Relaxed structures from a DFT study of interstitial H in amorphous InGaZnO4 of low density (4.75 g/cm³)

They can include metastable forms and reference structures, such as a clean host or a free molecule. Learned potentials proposed many of the starting structures, and made any amorphous part.

A periodic cell (Ga24HIn24O96Zn24, charge -1), relaxed in HSE06:
169
Lattice="13.9184 0 0 0 13.9184 0 0 0 13.9184" pbc="T T T"
O 4.211 0.53 0.012
O 6.374 2.205 0.062
O 8.743 9.745 0.227
O 1.493 6.219 0.276
In 0.094 4.438 0.439
O 9.721 12.388 0.446
Ga 10.41 10.624 0.552
O 12.274 11.566 0.563
O 5.99 11.783 0.557
O 0.581 0.256 0.727
O 13.33 8.716 0.651
In 0.328 10.57 0.798
In 6.11 0.096 0.893
O 11.429 0.674 1.029
O 9.011 2.738 0.967
O 6.579 5.155 1.132
O 10.348 7.127 1.315
O 12.825 2.935 1.405
In 7.135 10.347 1.401
Ga 13.169 1.147 1.602
Zn 7.277 3.372 1.553
O 4.556 7.723 1.692
In 0.569 7.366 1.808
In 10.787 2.819 1.927
O 13.357 5.665 1.924
O 2.476 12.376 1.908
Zn 9.746 13.76 1.901
O 7.265 8.472 2.2
O 1.921 9.071 2.152
O 7.801 0.291 2.256
Zn 11.588 5.995 2.342
O 10.542 10.073 2.365
In 6.284 6.67 2.493
Zn 12.051 11.463 2.546
In 9.252 8.038 2.785
Ga 3.59 8.741 2.841
O 0.007 11.128 2.768
O 5.321 13.25 2.884
O 7.9 11.446 3.027
Ga 3.886 12.157 3.034
O 10.73 4.444 3.167
O 13.448 0.612 3.325
O 4.547 10.389 3.341
O 10.692 12.594 3.259
O 10.328 1.409 3.508
O 7.254 3.201 3.474
In 0.856 12.931 3.504
Ga 7.044 12.986 3.486
O 8.214 6.207 3.614
Zn 0.799 9.617 3.746
O 13.864 7.936 3.77
Ga 9.575 11.037 3.777
O 10.872 6.995 4.038
In 8.393 1.669 4.146
O 5.433 5.666 4.084
Ga 9.801 5.495 4.305
O 9.087 9.283 4.406
O 3.561 8.063 4.548
O 2.742 12.655 4.484
In 11.757 13.911 4.53
Zn 12.233 8.113 4.695
In 7.083 4.65 4.934
Ga 5.303 9.929 5.033
O 7.487 13.897 4.97
O 13.351 12.579 5.052
O 6.303 8.403 5.386
O 1.337 10.239 5.492
O 9.96 11.485 5.52
O 6.838 10.873 5.636
O 9.107 4.784 5.816
In 5.002 6.757 5.771
Ga 7.909 9.267 5.78
O 12.148 9.516 5.949
Ga 2.651 11.54 5.911
O 7.697 2.412 6.111
O 3.999 10.334 6.221
Zn 13.422 11.03 6.165
O 10.854 0.386 6.314
In 2.551 8.66 6.311
Ga 10.619 10.179 6.646
O 6.357 5.471 6.722
In 6.836 0.672 6.863
Zn 9.759 12.831 6.909
O 5.352 12.999 7
O 3.708 7.249 7.249
O 9.11 9.201 7.17
Ga 6.734 11.787 7.24
In 8.891 3.515 7.388
O 2.324 12.137 7.586
O 8.023 13.046 7.64
Zn 11.345 1.133 7.95
O 13.673 11.236 8.035
O 10.625 11.377 8.132
Zn 3.846 13.133 8.076
O 1.929 9.083 8.239
O 10.305 2.595 8.439
O 6.993 10.508 8.527
O 6.029 1.312 8.63
Zn 6.474 5.435 8.617
Ga 1.406 10.796 8.617
Zn 8.954 10.301 8.835
Zn 3.574 8.202 9.002
Zn 12.345 12.172 9.049
O 7.753 3.793 9.091
O 12.317 0.244 9.276
O 5.101 4.208 9.368
Ga 6.252 2.834 9.602
O 3.583 0.009 9.76
O 4.276 9.815 9.907
Ga 5.934 10.512 10.018
Zn 5.614 0.108 10.103
O 7.196 6.561 10.062
O 4.423 6.942 10.207
O 0.579 2.114 10.307
Zn 9.878 2.99 10.292
Zn 2.353 1.33 10.409
O 1.797 11.089 10.39
O 9.987 5.025 10.531
Ga 12.767 1.432 10.601
O 9.616 9.903 10.56
O 5.966 12.248 10.618
O 12.615 11.212 10.739
In 3.947 4.979 10.844
O 11.8 2.947 10.916
O 1.984 5.593 10.964
Ga 5.919 7.527 11.033
Zn 2.82 12.61 10.974
Ga 8.46 5.786 11.135
O 5.953 1.828 11.217
O 3.123 2.904 11.246
O 6.627 9.218 11.21
Ga 10.961 10.888 11.315
In 1.108 3.773 11.431
Zn 3.261 10.014 11.589
Zn 0.312 10.625 11.564
In 11.703 4.921 11.694
O 8.949 2.147 11.809
O 0.038 8.644 11.832
O 10.389 12.579 11.796
O 2.014 0.181 12.123
O 12.947 0.563 12.248
In 8.504 9.22 12.164
H 7.739 11.191 12.238
O 7.629 4.622 12.327
O 13.631 5.055 12.337
In 1.342 7.072 12.294
O 8.804 7.164 12.407
O 3.846 11.748 12.428
Ga 7.367 1.604 12.458
O 11.619 6.993 12.479
O 2.931 8.42 12.581
Zn 5.816 12.059 12.558
Zn 8.652 12.491 12.703
In 4.441 2.323 12.84
O 4.676 4.409 12.756
O 5.738 7.009 12.815
Ga 12.484 8.502 12.921
O 11.092 9.777 12.873
O 7.186 13.753 12.928
Ga 0.646 1.055 13.002
Zn 9.148 3.558 13.163
O 1.211 11.404 13.168
O 1.06 2.836 13.33
Ga 6.21 5.274 13.288
In 11.616 13.255 13.348
O 10.581 4.778 13.485
Ga 10.156 6.591 13.538
Zn 4.173 7.705 13.768
In 2.677 12.901 13.823

A periodic cell (Ga24HIn24O96Zn24, charge +1), relaxed in r2SCAN:
169
Lattice="13.9184 0 0 0 13.9184 0 0 0 13.9184" pbc="T T T"
O 4.114 0.616 0.049
O 6.268 2.298 0.065
O 1.457 6.274 0.255
In 0.116 4.472 0.39
Ga 10.163 10.702 0.425
O 11.908 11.373 0.444
O 13.441 8.832 0.622
O 5.83 11.845 0.576
O 0.829 0.441 0.655
O 11.772 0.355 0.703
O 9.281 12.543 0.784
O 9.021 2.622 0.924
In 0.888 10.463 0.886
In 5.968 0.213 0.966
O 6.64 5.16 1.116
O 12.834 2.882 1.291
O 10.377 7.135 1.355
In 6.922 10.319 1.359
H 8.527 12.422 1.392
Ga 13.245 1.097 1.518
Zn 7.297 3.366 1.502
O 2.477 11.941 1.645
O 4.543 7.657 1.683
In 10.808 2.999 1.816
In 0.486 7.356 1.807
Zn 10.268 13.866 1.831
O 13.332 5.614 1.932
O 7.303 8.452 2.031
O 1.905 9.028 2.21
O 10.276 10.034 2.212
O 7.556 0.37 2.314
Zn 12.024 11.169 2.354
Zn 11.617 6.059 2.455
In 6.313 6.647 2.503
O 13.893 11.078 2.731
In 9.244 8.068 2.811
Ga 3.589 8.629 2.869
O 7.823 11.508 2.921
Ga 3.812 11.984 2.894
O 5.154 13.19 2.941
O 10.73 4.472 3.204
O 10.821 12.458 3.182
O 13.382 0.524 3.258
O 10.364 1.33 3.271
O 4.576 10.277 3.268
O 7.392 3.273 3.41
Ga 6.901 12.996 3.522
O 8.201 6.277 3.623
O 13.716 7.948 3.741
Ga 9.504 11.091 3.713
In 0.68 12.838 3.652
Zn 0.7 9.586 3.821
In 8.387 1.608 3.991
O 5.442 5.641 4.102
O 10.837 7.014 4.089
Ga 9.747 5.506 4.328
O 2.629 12.497 4.332
O 9.068 9.358 4.415
In 11.694 13.826 4.532
O 3.492 7.987 4.576
Zn 12.14 8.168 4.768
In 7.056 4.573 4.983
Ga 5.282 9.947 5.003
O 7.535 13.865 4.987
O 6.294 8.428 5.333
O 13.293 12.607 5.25
O 1.251 10.211 5.55
O 9.893 11.618 5.462
O 6.788 10.936 5.586
O 9.088 4.789 5.845
In 5.014 6.759 5.787
Ga 7.87 9.325 5.774
Ga 2.592 11.525 5.882
O 7.589 2.479 6.045
O 12.068 9.589 5.975
O 10.681 0.523 6.203
O 3.964 10.349 6.178
In 2.539 8.646 6.35
Zn 13.38 11.015 6.306
Ga 10.542 10.323 6.619
In 6.761 0.732 6.824
O 6.378 5.498 6.753
Zn 9.59 12.963 6.82
O 5.252 13.06 6.893
O 9.041 9.358 7.182
Ga 6.613 11.835 7.197
O 3.786 7.323 7.314
In 8.835 3.487 7.398
O 2.247 12.144 7.556
O 7.91 13.074 7.672
Zn 11.267 1.071 7.893
Zn 3.784 13.155 8.021
O 10.571 11.535 8.107
O 13.583 11.159 8.193
O 1.942 9.115 8.286
O 10.185 2.475 8.47
O 6.87 10.585 8.518
O 5.992 1.336 8.64
Zn 6.505 5.497 8.632
Ga 1.38 10.812 8.659
Zn 8.848 10.542 8.774
Zn 3.602 8.295 9.033
O 7.722 3.823 9.133
Zn 12.271 12.219 9.088
O 12.302 0.269 9.219
O 5.093 4.317 9.362
Ga 6.178 2.884 9.594
O 3.569 0.018 9.707
O 4.246 9.936 9.955
Zn 5.594 0.113 10.104
O 0.608 2.239 10.132
O 7.198 6.6 10.12
Ga 5.93 10.582 10.085
Zn 2.385 1.437 10.253
Zn 9.84 2.9 10.314
O 4.398 7.095 10.304
O 1.71 11.128 10.447
Ga 12.832 1.504 10.474
O 9.424 10.144 10.532
O 9.943 4.936 10.592
In 3.936 5.099 10.838
O 6.018 12.292 10.774
O 11.776 2.923 10.908
O 1.968 5.758 10.914
Zn 2.718 12.696 10.942
O 12.495 11.521 11.004
O 3.109 3.023 11.105
Ga 5.939 7.597 11.09
O 5.821 1.872 11.208
Ga 8.395 5.674 11.153
In 1.11 3.9 11.284
O 6.663 9.293 11.267
Ga 10.814 10.939 11.374
Zn 3.211 10.049 11.588
Zn 0.226 10.637 11.598
In 11.683 4.888 11.712
O 8.874 2.033 11.81
O 13.817 8.717 11.788
O 2.129 0.374 12.029
O 13.187 0.617 12.075
In 8.605 9.03 12.091
O 10.369 12.536 12.183
O 7.54 4.508 12.321
O 13.626 5.093 12.28
In 1.244 7.16 12.284
Ga 7.21 1.714 12.455
O 8.801 7.017 12.48
O 3.637 11.811 12.451
O 11.66 6.941 12.617
Zn 5.584 12.183 12.639
In 4.276 2.401 12.816
O 4.576 4.487 12.782
O 2.771 8.603 12.762
O 10.833 9.599 12.767
Zn 8.777 13.142 12.836
Ga 0.769 1.263 12.914
O 5.713 7.037 12.855
Ga 12.414 8.552 12.997
O 7.068 13.822 12.953
Zn 9.134 3.476 13.123
In 12.352 12.915 13.061
O 1.219 3.004 13.247
O 0.673 11.75 13.221
Ga 6.16 5.269 13.303
O 10.586 4.659 13.565
Ga 10.181 6.488 13.624
Zn 4.102 7.701 13.754
O 8.431 10.219 13.774
In 2.534 13.076 13.811

A periodic cell (Ga24HIn24O96Zn24, charge +1), relaxed in HSE06:
169
Lattice="13.9184 0 0 0 13.9184 0 0 0 13.9184" pbc="T T T"
O 4.123 0.63 0.021
O 6.289 2.298 0.036
O 1.411 6.282 0.248
In 0.068 4.484 0.381
Ga 10.184 10.701 0.431
O 11.907 11.407 0.469
O 13.45 8.859 0.635
O 5.878 11.838 0.551
O 11.804 0.358 0.729
O 0.842 0.46 0.675
O 9.284 12.552 0.808
In 5.964 0.207 0.926
In 0.885 10.487 0.907
O 9.045 2.684 0.956
O 6.615 5.17 1.112
O 12.817 2.888 1.347
In 6.967 10.329 1.345
O 10.364 7.119 1.362
H 8.534 12.443 1.416
Ga 13.267 1.112 1.548
Zn 7.292 3.384 1.504
O 2.502 11.915 1.602
O 4.548 7.671 1.695
In 0.468 7.362 1.799
In 10.808 2.977 1.899
O 13.31 5.631 1.914
Zn 10.317 13.836 1.853
O 7.306 8.458 2.005
O 1.897 9.024 2.206
O 10.268 10.042 2.219
O 7.508 0.383 2.292
Zn 12.023 11.166 2.373
Zn 11.598 6.046 2.477
In 6.313 6.655 2.492
In 9.235 8.061 2.803
O 13.901 11.097 2.751
Ga 3.573 8.618 2.88
O 7.816 11.525 2.916
Ga 3.785 11.968 2.892
O 5.123 13.171 2.904
O 10.826 12.449 3.224
O 13.375 0.525 3.29
O 10.326 1.313 3.298
O 10.727 4.466 3.256
O 4.538 10.27 3.3
O 7.357 3.27 3.419
Ga 6.863 13.005 3.489
O 8.197 6.282 3.603
O 13.716 7.936 3.738
Ga 9.482 11.084 3.723
In 0.648 12.841 3.711
Zn 0.699 9.574 3.811
In 8.338 1.6 3.972
O 5.445 5.658 4.089
O 10.819 7.016 4.107
Ga 9.726 5.519 4.345
O 2.598 12.478 4.327
O 9.021 9.349 4.394
O 3.446 7.957 4.574
In 11.688 13.826 4.557
Zn 12.161 8.12 4.796
In 7.029 4.571 4.979
Ga 5.271 9.944 5.018
O 7.463 13.883 4.952
O 6.266 8.42 5.349
O 13.269 12.6 5.282
O 1.239 10.191 5.55
O 9.858 11.579 5.476
O 6.776 10.914 5.606
O 9.042 4.811 5.85
In 4.987 6.747 5.774
Ga 7.853 9.305 5.774
Ga 2.575 11.5 5.876
O 7.6 2.461 6.037
O 12.056 9.564 5.984
O 10.717 0.487 6.239
O 3.938 10.326 6.174
In 2.524 8.627 6.348
Zn 13.368 10.986 6.322
Ga 10.527 10.288 6.617
O 6.329 5.476 6.736
In 6.748 0.73 6.807
Zn 9.627 12.928 6.858
O 5.255 13.052 6.913
O 9.036 9.309 7.172
Ga 6.633 11.846 7.198
O 3.759 7.3 7.294
In 8.83 3.484 7.376
O 2.239 12.136 7.54
O 7.915 13.102 7.637
Zn 11.306 1.132 7.894
Zn 3.755 13.179 7.997
O 10.572 11.498 8.105
O 13.592 11.16 8.202
O 1.942 9.108 8.276
O 10.214 2.535 8.438
O 6.899 10.604 8.521
O 5.966 1.331 8.611
Zn 6.493 5.479 8.622
Ga 1.385 10.801 8.655
Zn 8.868 10.477 8.784
Zn 3.606 8.269 9.02
O 7.704 3.801 9.09
Zn 12.285 12.231 9.092
O 12.315 0.288 9.221
O 5.076 4.298 9.356
Ga 6.167 2.871 9.561
O 3.551 0.022 9.698
O 4.27 9.901 9.953
Zn 5.579 0.112 10.085
O 7.209 6.591 10.106
Ga 5.939 10.575 10.071
O 0.61 2.256 10.151
Zn 2.386 1.449 10.274
Zn 9.856 2.931 10.293
O 4.421 7.066 10.284
O 1.723 11.119 10.439
Ga 12.837 1.516 10.487
O 9.458 10.125 10.546
O 9.959 4.972 10.554
In 3.937 5.088 10.829
O 6.002 12.284 10.756
O 11.781 2.938 10.894
O 1.979 5.745 10.939
Zn 2.707 12.701 10.941
O 12.499 11.527 11.002
Ga 8.424 5.704 11.15
Ga 5.952 7.591 11.068
O 5.841 1.871 11.186
O 3.108 3.02 11.153
O 6.684 9.285 11.244
In 1.11 3.902 11.309
Ga 10.835 10.934 11.393
Zn 3.224 10.054 11.578
Zn 0.233 10.655 11.598
In 11.686 4.91 11.676
O 8.887 2.065 11.805
O 13.858 8.723 11.81
O 2.098 0.359 12.036
O 13.172 0.628 12.093
In 8.607 9.043 12.088
O 10.381 12.527 12.201
O 7.582 4.548 12.328
O 13.611 5.082 12.269
In 1.28 7.17 12.287
Ga 7.231 1.712 12.427
O 3.632 11.82 12.448
O 8.841 7.05 12.461
O 11.689 6.964 12.615
Zn 5.576 12.174 12.623
O 2.82 8.579 12.733
In 4.33 2.42 12.812
O 4.616 4.496 12.754
O 5.746 7.052 12.839
O 10.87 9.615 12.788
Ga 0.759 1.264 12.929
Zn 8.785 13.126 12.863
O 7.082 13.829 12.932
Ga 12.446 8.563 13
Zn 9.166 3.485 13.135
In 12.346 12.93 13.075
O 0.671 11.749 13.235
O 1.159 3.011 13.259
Ga 6.188 5.288 13.288
O 10.605 4.693 13.511
Ga 10.212 6.509 13.612
Zn 4.152 7.72 13.757
O 8.46 10.23 13.761
In 2.538 13.086 13.807

A periodic cell (Ga24HIn24O96Zn24, charge +1), relaxed in r2SCAN:
169
Lattice="13.9184 0 0 0 13.9184 0 0 0 13.9184" pbc="T T T"
O 6.348 2.17 0.042
O 1.582 6.232 0.222
In 0.204 4.448 0.376
Ga 10.335 10.776 0.424
O 12.227 11.541 0.436
O 9.789 12.601 0.485
O 0.61 0.241 0.572
O 5.824 11.787 0.557
O 13.278 8.682 0.66
In 0.308 10.53 0.77
In 6.018 0.083 0.885
O 9.067 2.614 0.901
O 11.51 0.773 0.957
O 6.62 5.05 1.188
O 10.399 7.139 1.282
O 12.985 2.953 1.378
In 7.068 10.408 1.378
Ga 13.267 1.149 1.543
Zn 7.362 3.24 1.46
In 10.907 2.878 1.739
O 4.602 7.713 1.696
In 0.632 7.368 1.775
Zn 9.71 0.08 1.884
O 13.43 5.663 1.874
O 7.428 8.457 1.938
O 2.453 12.367 1.917
O 7.743 0.312 2.096
O 1.942 9.09 2.133
O 10.357 10.113 2.181
Zn 11.687 6.053 2.292
Zn 11.999 11.505 2.408
In 6.358 6.689 2.451
O 13.846 11.105 2.747
In 9.349 8.088 2.769
Ga 3.616 8.748 2.829
O 5.313 13.327 2.937
O 10.761 4.484 2.993
O 7.826 11.513 3.027
Ga 3.908 12.178 3.013
O 13.49 0.55 3.248
O 10.677 12.633 3.162
O 4.594 10.397 3.282
O 10.445 1.463 3.413
O 7.366 2.998 3.505
In 0.877 12.874 3.512
Ga 7.099 13.163 3.46
O 8.249 6.187 3.64
H 6.66 2.36 3.682
O 13.89 7.926 3.744
Zn 0.795 9.623 3.735
Ga 9.534 11.124 3.693
O 10.912 7 4.019
O 5.523 5.633 4.095
Ga 9.882 5.463 4.217
O 9.137 9.355 4.362
O 3.629 8.047 4.533
O 2.769 12.635 4.489
In 11.782 13.889 4.463
Zn 12.28 8.126 4.682
In 8.966 1.777 4.774
In 7.171 4.664 4.921
O 7.598 0.152 4.952
Ga 5.335 9.954 4.977
O 13.349 12.617 5.101
O 6.383 8.418 5.218
O 10.004 11.577 5.437
O 1.357 10.227 5.478
O 9.258 4.378 5.572
O 6.855 10.896 5.628
Ga 7.941 9.314 5.727
In 5.142 6.783 5.773
O 12.155 9.551 5.893
Ga 2.686 11.52 5.912
O 10.53 0.606 6.096
O 7.567 2.517 6.228
O 4.052 10.323 6.207
Zn 13.451 11.027 6.155
In 2.618 8.629 6.294
Ga 10.631 10.247 6.57
O 6.644 5.54 6.785
Zn 9.656 12.862 6.826
In 6.763 0.671 6.864
O 5.302 12.992 6.952
O 9.13 9.265 7.12
Ga 6.668 11.763 7.247
O 3.884 7.289 7.269
In 8.681 3.76 7.512
O 2.315 12.088 7.594
O 7.962 13.036 7.634
Zn 11.11 1.147 7.859
O 13.639 11.175 8.038
O 10.595 11.461 8.056
Zn 3.829 13.094 8.083
O 1.975 9.037 8.222
O 10.085 2.601 8.384
O 6.953 10.484 8.53
Ga 1.386 10.737 8.6
O 6.034 1.303 8.671
Zn 6.349 5.553 8.707
Zn 8.928 10.369 8.764
Zn 3.629 8.231 9.018
Zn 12.304 12.178 8.988
O 12.194 0.266 9.101
O 7.679 3.898 9.293
O 5.033 4.229 9.313
Ga 6.171 2.848 9.633
O 3.617 13.881 9.764
O 4.286 9.83 9.96
Zn 5.636 0.051 10.123
O 7.196 6.623 10.131
Ga 5.959 10.495 10.074
O 0.57 2.082 10.201
O 4.481 6.955 10.203
Zn 2.371 1.322 10.327
Zn 9.83 2.93 10.274
Ga 12.743 1.424 10.437
O 1.74 11.029 10.38
O 9.528 9.942 10.502
O 9.947 4.963 10.562
O 12.541 11.271 10.726
O 6.093 12.214 10.715
O 11.78 2.934 10.806
In 3.931 5.006 10.855
O 1.966 5.628 10.865
Zn 2.708 12.594 10.925
O 3.112 2.919 11.144
Ga 8.384 5.668 11.137
Ga 5.912 7.563 11.14
O 5.889 1.808 11.226
In 1.087 3.787 11.29
O 6.655 9.256 11.331
Ga 10.892 10.884 11.277
Zn 0.227 10.624 11.542
Zn 3.201 10.009 11.606
In 11.709 4.88 11.661
O 8.927 2.043 11.779
O 13.858 8.66 11.83
O 10.248 12.515 11.82
O 1.985 0.195 12.017
O 12.908 0.548 12.09
In 8.613 9.035 12.118
In 1.275 7.072 12.224
O 13.653 5.096 12.275
Ga 7.32 1.552 12.436
O 7.581 4.518 12.355
O 3.72 11.766 12.401
O 11.564 6.939 12.464
O 8.749 7.02 12.503
O 2.892 8.397 12.563
Zn 5.608 12.115 12.586
Ga 0.598 1.078 12.848
In 4.351 2.302 12.804
O 4.624 4.388 12.78
O 10.92 9.684 12.837
O 5.697 6.953 12.887
Ga 12.403 8.465 12.944
Zn 8.611 12.559 12.86
O 7.093 13.672 12.879
Zn 9.156 3.467 13.099
O 1.135 11.409 13.127
O 1.08 2.836 13.195
Ga 6.179 5.206 13.341
In 11.592 13.323 13.276
O 10.625 4.642 13.516
Ga 10.16 6.449 13.567
O 8.48 10.443 13.661
Zn 4.07 7.632 13.791
In 2.541 12.945 13.813
O 4.133 0.52 13.9

A periodic cell (Ga24HIn24O96Zn24, charge +1), relaxed in HSE06:
169
Lattice="13.9184 0 0 0 13.9184 0 0 0 13.9184" pbc="T T T"
O 6.373 2.17 0.048
O 1.538 6.23 0.226
In 0.161 4.457 0.374
Ga 10.349 10.769 0.412
O 12.225 11.55 0.441
O 5.874 11.787 0.545
O 9.791 12.584 0.483
O 0.601 0.27 0.593
O 13.284 8.695 0.657
In 0.299 10.538 0.765
In 6.035 0.086 0.868
O 11.501 0.768 0.971
O 9.073 2.71 0.971
O 6.605 5.075 1.17
O 10.389 7.097 1.296
In 7.108 10.406 1.349
O 12.948 2.965 1.409
Zn 7.339 3.274 1.499
Ga 13.251 1.165 1.557
O 4.615 7.764 1.681
In 10.896 2.883 1.828
In 0.613 7.366 1.771
Zn 9.723 0.039 1.891
O 13.407 5.671 1.866
O 7.441 8.459 1.899
O 2.445 12.396 1.908
O 7.746 0.308 2.108
O 1.93 9.086 2.111
O 10.348 10.111 2.172
Zn 11.668 6.018 2.337
In 6.352 6.715 2.414
Zn 11.989 11.492 2.409
O 13.85 11.119 2.733
In 9.346 8.076 2.753
Ga 3.598 8.758 2.817
O 5.295 13.321 2.898
O 7.82 11.505 3.008
Ga 3.885 12.187 3.01
O 10.783 4.458 3.13
O 10.676 12.616 3.189
O 13.48 0.557 3.258
O 4.551 10.409 3.3
O 10.431 1.439 3.435
Ga 7.064 13.137 3.434
In 0.865 12.885 3.503
O 7.334 3.059 3.58
O 8.272 6.21 3.614
O 13.913 7.916 3.746
Zn 0.794 9.624 3.707
Ga 9.517 11.1 3.692
H 6.574 2.497 3.767
O 5.526 5.684 4.042
O 10.92 7.025 4.028
Ga 9.89 5.511 4.282
O 9.081 9.334 4.333
O 3.555 8.044 4.511
O 2.745 12.642 4.479
In 11.794 13.871 4.471
In 8.894 1.66 4.707
Zn 12.32 8.096 4.712
O 7.524 0.104 4.944
In 7.181 4.799 4.938
Ga 5.309 9.963 4.983
O 13.351 12.606 5.085
O 6.327 8.418 5.225
O 9.983 11.519 5.435
O 1.336 10.232 5.459
O 6.834 10.879 5.633
O 9.188 4.636 5.726
In 5.03 6.793 5.72
Ga 7.907 9.289 5.714
O 12.15 9.525 5.914
Ga 2.657 11.522 5.898
O 10.567 0.546 6.102
O 4.012 10.319 6.192
Zn 13.436 11.017 6.154
O 7.733 2.424 6.262
In 2.562 8.641 6.283
Ga 10.613 10.198 6.569
O 6.456 5.566 6.737
Zn 9.685 12.814 6.829
In 6.792 0.652 6.889
O 5.321 12.993 6.986
O 9.105 9.224 7.1
O 3.781 7.273 7.226
Ga 6.678 11.757 7.246
In 8.812 3.686 7.521
O 2.307 12.102 7.574
O 7.982 13.017 7.617
Zn 11.184 1.128 7.832
O 13.65 11.196 8.028
O 10.596 11.413 8.049
Zn 3.807 13.122 8.063
O 1.954 9.057 8.212
O 10.206 2.588 8.429
O 6.959 10.488 8.532
Ga 1.387 10.754 8.595
O 6.037 1.294 8.666
Zn 6.358 5.518 8.662
Zn 8.932 10.322 8.761
Zn 3.61 8.209 8.989
Zn 12.311 12.164 8.995
O 12.235 0.259 9.115
O 7.681 3.88 9.2
O 5.042 4.207 9.33
Ga 6.192 2.84 9.612
O 3.609 13.885 9.762
O 4.294 9.8 9.949
Zn 5.626 0.051 10.126
O 7.204 6.589 10.109
Ga 5.954 10.486 10.063
O 0.582 2.098 10.21
O 4.48 6.934 10.181
Zn 2.379 1.336 10.342
Zn 9.894 2.908 10.316
Ga 12.765 1.422 10.449
O 1.748 11.042 10.372
O 9.964 4.957 10.546
O 9.536 9.938 10.511
O 12.543 11.237 10.716
O 6.074 12.201 10.714
O 11.823 2.935 10.847
In 3.934 4.992 10.844
O 1.978 5.613 10.895
Zn 2.703 12.607 10.939
Ga 8.411 5.677 11.127
Ga 5.92 7.541 11.094
O 5.918 1.813 11.219
O 3.111 2.917 11.187
In 1.086 3.787 11.314
O 6.664 9.232 11.295
Ga 10.902 10.873 11.287
Zn 0.241 10.622 11.537
In 11.718 4.896 11.65
Zn 3.205 10.01 11.585
O 8.948 2.056 11.816
O 13.892 8.651 11.841
O 10.279 12.509 11.835
O 1.975 0.2 12.037
O 12.911 0.541 12.103
In 8.601 9.032 12.096
In 1.303 7.069 12.236
O 13.649 5.094 12.271
Ga 7.335 1.558 12.435
O 7.613 4.538 12.354
O 3.708 11.767 12.413
O 8.783 7.036 12.476
O 11.581 6.954 12.455
O 2.908 8.396 12.554
Zn 5.596 12.113 12.585
In 4.39 2.311 12.803
O 4.657 4.385 12.756
O 10.949 9.687 12.839
Zn 8.627 12.56 12.85
Ga 0.591 1.084 12.866
O 5.721 6.958 12.853
Ga 12.427 8.468 12.935
O 7.112 13.68 12.872
Zn 9.17 3.485 13.137
O 1.122 11.427 13.139
O 1.031 2.847 13.21
Ga 6.199 5.216 13.318
In 11.599 13.327 13.291
O 10.642 4.669 13.487
Ga 10.183 6.467 13.556
O 8.499 10.429 13.635
Zn 4.126 7.675 13.766
In 2.54 12.956 13.813
O 4.158 0.525 13.879
